Relaxed structures: Fm-3m ZrB12(111) on Fm-3m Cu(111)

3 cells of ZrB12(111) on 13 of Cu(111), with [11-2] along [3-41]; the film is strained by +0.6% and +0.6% in the plane and +0.0% along its normal. The learned potential PET-MAD placed the film on the substrate, for up to three pairs of terminations. DFT then relaxed up to 6 Å on each side of the interface, with the rest of the substrate held and the rest of the film rigid, and the same atoms of each slab alone.

The interface (108 B, 78 Cu and 9 Zr atoms), relaxed in r2SCAN+rVV10:
195
Lattice="-2.5239 8.7432 0 -6.3098 -6.5574 0 0 0 38.4" pbc="T T F"
Cu -6.309 -3.648 7.609
Cu -3.785 -3.648 7.609
Cu -7.571 -1.462 7.609
Cu -5.047 -1.462 7.609
Cu -2.523 -1.462 7.609
Cu -6.309 0.724 7.609
Cu -3.785 0.724 7.609
Cu -1.261 0.724 7.609
Cu -7.571 2.909 7.609
Cu -5.047 2.909 7.609
Cu -2.523 2.909 7.609
Cu -3.785 5.095 7.609
Cu -2.523 7.281 7.609
Cu -6.31 -5.106 9.637
Cu -5.048 -2.92 9.637
Cu -6.31 -0.734 9.637
Cu -3.786 -0.734 9.637
Cu -1.262 -0.734 9.637
Cu -7.572 1.452 9.637
Cu -5.048 1.452 9.637
Cu -2.524 1.452 9.637
Cu -6.31 3.638 9.637
Cu -3.786 3.638 9.637
Cu -1.262 3.638 9.637
Cu -5.048 5.823 9.637
Cu -2.524 5.823 9.637
Cu -5.043 -4.369 11.67
Cu -6.305 -2.184 11.67
Cu -3.781 -2.184 11.67
Cu -7.567 0.002 11.67
Cu -5.043 0.002 11.67
Cu -2.519 0.002 11.67
Cu -8.829 2.188 11.67
Cu -6.305 2.188 11.67
Cu -3.781 2.188 11.67
Cu -1.257 2.188 11.67
Cu -5.043 4.374 11.67
Cu -2.519 4.374 11.67
Cu -3.781 6.559 11.67
Cu -6.312 -3.634 13.729
Cu -3.795 -3.634 13.716
Cu -7.569 -1.447 13.725
Cu -5.049 -1.442 13.723
Cu -2.534 -1.447 13.727
Cu -6.314 0.741 13.724
Cu -3.781 0.744 13.725
Cu -1.266 0.741 13.73
Cu -7.569 2.919 13.728
Cu -5.045 2.923 13.719
Cu -2.52 2.935 13.725
Cu -3.787 5.12 13.718
Cu -2.53 7.299 13.724
Cu -6.303 -5.098 15.782
Cu -5.058 -2.873 15.774
Cu -6.309 -0.704 15.784
Cu -3.788 -0.683 15.795
Cu -1.285 -0.699 15.783
Cu -7.592 1.463 15.796
Cu -5.06 1.468 15.776
Cu -2.513 1.504 15.786
Cu -6.284 3.667 15.761
Cu -3.798 3.694 15.763
Cu -1.245 3.66 15.802
Cu -5.068 5.825 15.761
Cu -2.509 5.852 15.773
Cu -5.018 -4.356 17.741
Cu -3.794 2.252 17.747
Cu -3.82 6.555 17.739
Cu -3.764 -2.114 17.802
Cu -6.364 2.209 17.796
Cu -2.503 4.354 17.799
Cu -6.324 -2.144 17.88
Cu -0.094 -0.07 17.888
Cu -7.549 0.027 17.876
Cu -5.054 0.004 17.873
Cu -2.56 0.152 17.887
Cu -1.141 2.181 17.893
Cu -5.056 4.395 18.095
B -5.849 -5.38 19.534
B -1.752 -0.965 19.532
B -5.934 1.036 19.549
B -2.505 2.032 19.542
B -3.819 -3.161 19.623
B -4.992 -1.894 19.552
B -5.444 2.682 19.617
B -3.751 3.198 19.619
B -6.738 3.869 19.611
B -3.377 4.916 19.627
B -1.701 5.31 19.557
B -4.67 6.119 19.606
B -6.617 -2.42 19.98
B -4.668 -0.119 19.96
B -7.644 0.416 19.968
B -2.949 0.37 19.985
B -0.747 2.403 20
B -2.611 8.224 19.992
B -7.196 -1.206 21.102
B -5.426 -1.217 21.099
B -1.689 -0.179 21.085
B -6.305 0.318 21.095
B -0.246 0.84 21.091
B -1.853 1.573 21.092
B -5.751 3.659 21.079
B -4.057 4.149 21.085
B -5.329 5.372 21.08
Zr -5.219 -3.664 21.785
Zr -4.298 1.725 21.761
Zr -3.116 6.384 21.771
B -3.066 -2.47 22.467
B -4.357 -1.259 22.461
B -2.589 -0.773 22.456
B -6.804 1.261 22.461
B -8.112 2.546 22.457
B -1.911 2.658 22.455
B -6.406 2.988 22.466
B -3.141 3.92 22.47
B -1.451 4.439 22.461
B -5.911 -5.306 23.917
B -3.786 -3.167 23.914
B -6.698 -2.399 23.912
B -5.071 -1.936 23.912
B -1.651 -0.942 23.912
B -4.649 -0.206 23.917
B -2.938 0.293 23.913
B -7.572 0.476 23.914
B -5.863 0.972 23.915
B -2.524 1.933 23.914
B -0.815 2.429 23.915
B -5.436 2.701 23.912
B -3.809 3.164 23.912
B -6.724 3.936 23.913
B -3.387 4.894 23.917
B -1.676 5.393 23.913
B -4.601 6.072 23.915
B -2.547 8.264 23.912
B -4.072 -2.179 25.362
B -2.364 -1.68 25.363
B -3.648 -0.45 25.364
B -7.858 1.464 25.362
B -6.15 1.963 25.363
B -2.81 2.921 25.362
B -7.434 3.193 25.364
B -1.102 3.42 25.363
B -2.386 4.651 25.364
Zr -6.306 -0.708 26.047
Zr -1.258 0.749 26.047
Zr -5.044 4.392 26.047
B -5.182 -4.609 26.727
B -6.462 -3.374 26.726
B -4.753 -2.883 26.723
B -3.92 0.491 26.727
B -5.2 1.726 26.726
B -3.491 2.218 26.723
B -2.658 5.591 26.727
B -3.938 6.827 26.726
B -2.229 7.318 26.723
B -5.894 -5.351 28.174
B -3.758 -3.127 28.173
B -6.754 -2.392 28.177
B -5.038 -1.896 28.173
B -1.706 -0.935 28.177
B -4.631 -0.251 28.174
B -2.927 0.241 28.177
B -7.544 0.516 28.173
B -5.917 0.985 28.173
B -2.496 1.973 28.173
B -0.869 2.443 28.173
B -5.492 2.708 28.177
B -3.776 3.204 28.173
B -6.713 3.884 28.177
B -3.37 4.85 28.174
B -1.665 5.341 28.177
B -4.655 6.086 28.173
B -2.514 8.304 28.173
B -6.162 -4.345 29.631
B -4.492 -3.86 29.635
B -5.745 -2.653 29.635
B -4.9 0.755 29.631
B -3.23 1.24 29.635
B -4.482 2.447 29.635
B -3.638 5.855 29.631
B -1.968 6.34 29.635
B -3.221 7.547 29.635
Zr -3.369 -1.437 30.08
Zr -7.154 2.206 30.08
Zr -2.107 3.664 30.08
B -6.049 -1.59 30.864
B -7.204 -0.478 30.865
B -1.001 -0.133 30.864
B -5.661 -0.035 30.869
B -2.156 0.979 30.865
B -0.613 1.422 30.869
B -4.787 3.51 30.864
B -5.942 4.622 30.865
B -4.399 5.065 30.869

The strained slab of Fm-3m ZrB12(111) alone (108 B and 9 Zr atoms), relaxed in r2SCAN+rVV10:
117
Lattice="-2.5239 8.7432 0 -6.3098 -6.5574 0 0 0 25.6" pbc="T T F"
B -5.889 -5.268 7.089
B -1.634 -0.998 7.112
B -2.992 0.3 7.073
B -2.615 1.935 7.098
B -0.783 2.478 7.067
B -2.521 8.229 7.059
B -6.797 -2.405 7.178
B -4.605 -0.292 7.193
B -7.555 0.537 7.185
B -3.735 3.204 7.224
B -6.757 3.874 7.209
B -4.635 6.12 7.225
B -3.856 -3.254 7.606
B -5.16 -2.008 7.615
B -5.763 0.931 7.639
B -3.422 4.972 7.604
B -1.687 5.49 7.606
B -5.34 2.67 7.656
B -1.99 0.012 8.582
B -0.279 0.475 8.572
B -1.538 1.736 8.571
B -6.742 -1.636 8.74
B -5.303 -0.636 8.747
B -6.895 0.105 8.74
B -5.952 3.924 8.748
B -4.201 3.847 8.758
B -5.022 5.397 8.753
Zr -5.601 -3.776 9.498
Zr -3.995 1.419 9.5
Zr -3.018 6.764 9.478
B -2.609 -0.645 10.046
B -8.224 2.456 10.038
B -1.797 2.595 10.041
B -3.01 -2.377 10.085
B -4.32 -1.117 10.083
B -6.962 1.206 10.075
B -6.526 2.976 10.077
B -3.094 3.812 10.083
B -1.345 4.313 10.078
B -5.913 -5.317 11.535
B -3.788 -3.178 11.532
B -6.7 -2.41 11.53
B -5.073 -1.947 11.53
B -1.652 -0.953 11.53
B -4.651 -0.217 11.535
B -2.94 0.282 11.531
B -7.574 0.465 11.532
B -5.865 0.961 11.533
B -2.526 1.922 11.532
B -0.817 2.418 11.533
B -5.438 2.69 11.53
B -3.811 3.153 11.53
B -6.726 3.925 11.531
B -3.389 4.883 11.535
B -1.678 5.382 11.531
B -4.603 6.061 11.533
B -2.549 8.253 11.53
B -4.074 -2.19 12.979
B -2.365 -1.691 12.98
B -3.65 -0.461 12.982
B -7.86 1.453 12.979
B -6.151 1.952 12.98
B -2.812 2.91 12.979
B -7.436 3.182 12.982
B -1.104 3.409 12.98
B -2.388 4.64 12.982
Zr -6.308 -0.719 13.665
Zr -1.26 0.738 13.665
Zr -5.046 4.381 13.665
B -5.184 -4.62 14.345
B -6.464 -3.385 14.344
B -4.755 -2.894 14.341
B -3.922 0.48 14.345
B -5.202 1.715 14.344
B -3.493 2.207 14.341
B -2.66 5.58 14.345
B -3.94 6.816 14.344
B -2.231 7.307 14.341
B -5.895 -5.362 15.791
B -3.76 -3.138 15.791
B -6.756 -2.403 15.795
B -5.04 -1.907 15.791
B -1.708 -0.946 15.795
B -4.633 -0.262 15.791
B -2.929 0.23 15.795
B -7.546 0.505 15.791
B -5.918 0.974 15.791
B -2.498 1.962 15.791
B -0.871 2.432 15.791
B -5.494 2.697 15.795
B -3.778 3.193 15.791
B -6.715 3.873 15.795
B -3.371 4.839 15.791
B -1.667 5.33 15.795
B -4.657 6.075 15.791
B -2.516 8.293 15.791
B -6.164 -4.356 17.249
B -4.902 0.744 17.249
B -3.64 5.844 17.249
B -4.494 -3.871 17.252
B -5.746 -2.664 17.253
B -3.232 1.229 17.252
B -4.484 2.436 17.253
B -1.97 6.329 17.252
B -3.222 7.536 17.253
Zr -3.37 -1.448 17.698
Zr -7.156 2.195 17.698
Zr -2.108 3.653 17.698
B -6.051 -1.601 18.482
B -7.206 -0.489 18.483
B -1.003 -0.144 18.482
B -5.663 -0.046 18.487
B -2.158 0.968 18.483
B -0.615 1.411 18.487
B -4.789 3.499 18.482
B -5.944 4.611 18.483
B -4.401 5.054 18.487

The interface (108 B, 78 Cu and 9 Zr atoms), relaxed in r2SCAN+rVV10:
195
Lattice="-2.5239 8.7432 0 -6.3098 -6.5574 0 0 0 38.4" pbc="T T F"
Cu -6.309 -3.648 7.494
Cu -3.785 -3.648 7.494
Cu -7.571 -1.462 7.494
Cu -5.047 -1.462 7.494
Cu -2.523 -1.462 7.494
Cu -6.309 0.724 7.494
Cu -3.785 0.724 7.494
Cu -1.261 0.724 7.494
Cu -7.571 2.909 7.494
Cu -5.047 2.909 7.494
Cu -2.523 2.909 7.494
Cu -3.785 5.095 7.494
Cu -2.523 7.281 7.494
Cu -6.31 -5.106 9.522
Cu -5.048 -2.92 9.522
Cu -6.31 -0.734 9.522
Cu -3.786 -0.734 9.522
Cu -1.262 -0.734 9.522
Cu -7.572 1.452 9.522
Cu -5.048 1.452 9.522
Cu -2.524 1.452 9.522
Cu -6.31 3.638 9.522
Cu -3.786 3.638 9.522
Cu -1.262 3.638 9.522
Cu -5.048 5.823 9.522
Cu -2.524 5.823 9.522
Cu -5.043 -4.369 11.554
Cu -6.305 -2.184 11.554
Cu -3.781 -2.184 11.554
Cu -7.567 0.002 11.554
Cu -5.043 0.002 11.554
Cu -2.519 0.002 11.554
Cu -8.829 2.188 11.554
Cu -6.305 2.188 11.554
Cu -3.781 2.188 11.554
Cu -1.257 2.188 11.554
Cu -5.043 4.374 11.554
Cu -2.519 4.374 11.554
Cu -3.781 6.559 11.554
Cu -6.316 -3.615 13.617
Cu -3.795 -3.647 13.621
Cu -5.027 -1.45 13.612
Cu -2.504 -1.471 13.598
Cu -7.559 -1.414 13.592
Cu -6.3 0.746 13.604
Cu -3.772 0.74 13.603
Cu -1.269 0.746 13.606
Cu -7.6 2.92 13.595
Cu -5.049 2.918 13.601
Cu -2.525 2.936 13.602
Cu -3.783 5.101 13.607
Cu -2.525 7.299 13.597
Cu -3.69 -0.732 15.631
Cu -1.242 -0.678 15.647
Cu -7.57 1.442 15.644
Cu -6.39 3.588 15.631
Cu -1.301 3.769 15.633
Cu -2.573 5.866 15.642
Cu -6.356 -5.047 15.658
Cu -5.052 -2.891 15.688
Cu -6.271 -0.684 15.655
Cu -5.01 1.463 15.654
Cu -2.533 1.53 15.658
Cu -3.832 3.636 15.659
Cu -5.058 5.8 15.675
Cu -4.755 -0.088 17.638
Cu -1.33 2.539 17.648
Cu -5.315 4.18 17.648
Cu -5.149 -4.322 17.742
Cu -3.747 -2.243 17.749
Cu -6.265 -2.076 17.738
Cu -7.701 -0.142 17.719
Cu -2.301 0.253 17.738
Cu -6.257 1.879 17.739
Cu -8.641 2.218 17.716
Cu -2.854 4.499 17.737
Cu -3.881 6.781 17.741
Cu -3.808 2.215 17.891
B -6.499 -4.556 19.378
B -5.723 -0.838 19.388
B -0.868 0.358 19.44
B -6.823 0.565 19.431
B -5.167 0.83 19.441
B -1.913 1.672 19.432
B -4.27 4.074 19.433
B -5.434 5.395 19.385
B -3.675 5.647 19.443
Zr -3.067 -0.62 20.28
Zr -6.563 2.987 20.276
Zr -1.702 4.229 20.271
B -5.734 -3.703 20.678
B -4.022 -3.115 20.683
B -5.378 -1.919 20.682
B -7.815 0.73 20.79
B -4.479 1.459 20.832
B -2.797 1.955 20.829
B -4.06 3.172 20.83
B -3.025 6.413 20.797
B -3.026 8.17 20.792
B -7.614 -0.492 22.122
B -8.385 2.411 22.133
B -4.202 6.851 22.119
B -5.447 -4.663 22.163
B -6.731 -3.431 22.199
B -3.327 -2.367 22.153
B -6.376 -1.684 22.155
B -4.67 -1.189 22.224
B -6.272 4.65 22.215
B -1.292 -0.188 22.288
B -4.24 0.457 22.268
B -2.521 0.964 22.279
B -7.097 1.225 22.289
B -5.488 1.717 22.272
B -2.053 2.679 22.254
B -5.069 3.452 22.254
B -3.355 3.907 22.289
B -2.977 5.551 22.303
B -6.037 -2.622 23.645
B -4.795 -3.915 23.654
B -4.295 -2.198 23.654
B -3.522 1.201 23.704
B -8.132 1.492 23.675
B -4.768 2.466 23.697
B -3.048 2.907 23.702
B -2.206 6.314 23.678
B -3.522 7.51 23.67
Zr -5.883 0.001 24.355
Zr -0.835 1.458 24.355
Zr -4.621 5.101 24.355
B -6.989 -2.433 25.041
B -3.652 -1.466 25.038
B -1.942 -0.975 25.041
B -3.223 0.26 25.039
B -7.438 2.177 25.038
B -5.728 2.668 25.041
B -2.391 3.634 25.038
B -7.009 3.903 25.039
B -1.961 5.361 25.039
B -5.48 -4.588 26.491
B -6.704 -3.42 26.489
B -3.367 -2.456 26.487
B -6.273 -1.694 26.488
B -4.65 -1.217 26.487
B -7.553 -0.457 26.487
B -1.225 -0.237 26.488
B -4.218 0.512 26.491
B -2.505 1.001 26.487
B -7.153 1.187 26.487
B -5.442 1.68 26.489
B -8.436 2.426 26.487
B -2.105 2.644 26.487
B -5.011 3.406 26.488
B -3.388 3.883 26.487
B -6.291 4.644 26.487
B -2.956 5.612 26.491
B -4.18 6.78 26.489
B -7.287 -1.46 27.913
B -2.239 -0.003 27.913
B -6.025 3.64 27.913
B -2.67 -1.725 27.952
B -3.948 -0.489 27.956
B -6.456 1.918 27.952
B -7.734 3.154 27.956
B -1.409 3.375 27.952
B -2.686 4.611 27.956
Zr -4.993 -2.871 28.524
Zr -3.731 2.229 28.524
Zr -2.469 7.329 28.524
B -6.591 -0.735 29.242
B -1.543 0.722 29.242
B -5.329 4.365 29.242
B -6.175 -5.398 29.361
B -4.913 -0.297 29.361
B -6.238 0.957 29.353
B -1.19 2.415 29.353
B -3.651 4.803 29.361
B -4.976 6.057 29.353
B -6.029 -1.583 30.643
B -0.982 -0.126 30.643
B -4.768 3.517 30.643
B -5.301 -4.422 30.684
B -6.527 -3.259 30.662
B -7.446 -0.216 30.665
B -4.039 0.678 30.684
B -2.398 1.241 30.665
B -5.266 1.842 30.662
B -6.184 4.884 30.665
B -2.777 5.778 30.684
B -4.003 6.942 30.662
B -3.193 -2.233 30.942
B -4.426 -1.055 30.934
B -6.979 1.41 30.942
B -8.212 2.588 30.934
B -1.931 2.867 30.942
B -3.164 4.045 30.934

The strained slab of Fm-3m ZrB12(111) alone (108 B and 9 Zr atoms), relaxed in r2SCAN+rVV10:
117
Lattice="-2.5239 8.7432 0 -6.3098 -6.5574 0 0 0 25.6" pbc="T T F"
B -6.52 -4.412 7.1
B -5.624 -0.882 7.112
B -6.79 0.221 7.091
B -0.576 0.575 7.112
B -5.258 0.688 7.1
B -1.742 1.678 7.091
B -4.362 4.218 7.112
B -5.528 5.321 7.091
B -3.996 5.788 7.1
Zr -2.937 -0.715 7.849
Zr -6.723 2.928 7.849
Zr -1.676 4.385 7.849
B -5.745 -3.633 8.33
B -4.071 -3.159 8.329
B -5.313 -1.94 8.336
B -7.857 0.484 8.329
B -4.482 1.467 8.33
B -2.809 1.941 8.329
B -4.051 3.16 8.336
B -3.22 6.568 8.33
B -2.789 8.261 8.336
B -5.482 -4.626 9.799
B -6.768 -3.391 9.775
B -3.345 -2.407 9.779
B -6.335 -1.675 9.788
B -4.625 -1.176 9.802
B -7.554 -0.496 9.79
B -1.287 -0.218 9.788
B -4.22 0.475 9.799
B -2.506 0.961 9.79
B -7.131 1.236 9.779
B -5.506 1.71 9.775
B -8.411 2.467 9.802
B -2.083 2.693 9.779
B -5.073 3.425 9.788
B -3.363 3.924 9.802
B -6.292 4.604 9.79
B -2.958 5.575 9.799
B -4.244 6.81 9.775
B -4.758 -3.897 11.245
B -6.048 -2.668 11.237
B -4.331 -2.17 11.242
B -3.496 1.203 11.245
B -8.117 1.473 11.242
B -4.786 2.432 11.237
B -3.069 2.93 11.242
B -2.234 6.304 11.245
B -3.524 7.533 11.237
Zr -5.886 -0.001 11.917
Zr -0.838 1.456 11.917
Zr -4.624 5.099 11.917
B -6.993 -2.435 12.604
B -3.656 -1.468 12.6
B -1.945 -0.977 12.604
B -3.226 0.258 12.601
B -7.441 2.175 12.6
B -5.731 2.666 12.604
B -2.394 3.633 12.6
B -7.012 3.901 12.601
B -1.964 5.359 12.601
B -3.37 -2.458 14.049
B -4.653 -1.219 14.05
B -7.556 -0.459 14.049
B -2.508 0.999 14.049
B -7.156 1.185 14.049
B -8.439 2.424 14.05
B -2.108 2.642 14.049
B -3.391 3.881 14.05
B -6.294 4.642 14.049
B -5.483 -4.59 14.053
B -6.707 -3.422 14.051
B -6.276 -1.696 14.051
B -1.228 -0.238 14.051
B -4.221 0.51 14.053
B -5.445 1.678 14.051
B -5.014 3.405 14.051
B -2.959 5.611 14.053
B -4.183 6.778 14.051
B -2.674 -1.727 15.515
B -7.29 -1.462 15.475
B -3.951 -0.491 15.519
B -2.243 -0.005 15.475
B -6.459 1.916 15.515
B -7.737 3.152 15.519
B -1.412 3.373 15.515
B -6.028 3.638 15.475
B -2.689 4.609 15.519
Zr -4.996 -2.873 16.087
Zr -3.734 2.227 16.087
Zr -2.472 7.327 16.087
B -6.594 -0.737 16.805
B -1.546 0.72 16.805
B -5.332 4.363 16.805
B -6.178 -5.399 16.923
B -4.917 -0.299 16.923
B -6.241 0.956 16.915
B -1.193 2.413 16.915
B -3.655 4.801 16.923
B -4.979 6.056 16.915
B -5.304 -4.424 18.247
B -6.53 -3.26 18.224
B -6.033 -1.585 18.205
B -7.449 -0.218 18.228
B -0.985 -0.128 18.205
B -4.042 0.676 18.247
B -2.401 1.239 18.228
B -5.269 1.84 18.224
B -4.771 3.515 18.205
B -6.187 4.882 18.228
B -2.78 5.776 18.247
B -4.007 6.94 18.224
B -3.196 -2.235 18.504
B -4.429 -1.057 18.497
B -6.982 1.408 18.504
B -8.215 2.586 18.497
B -1.935 2.865 18.504
B -3.167 4.043 18.497
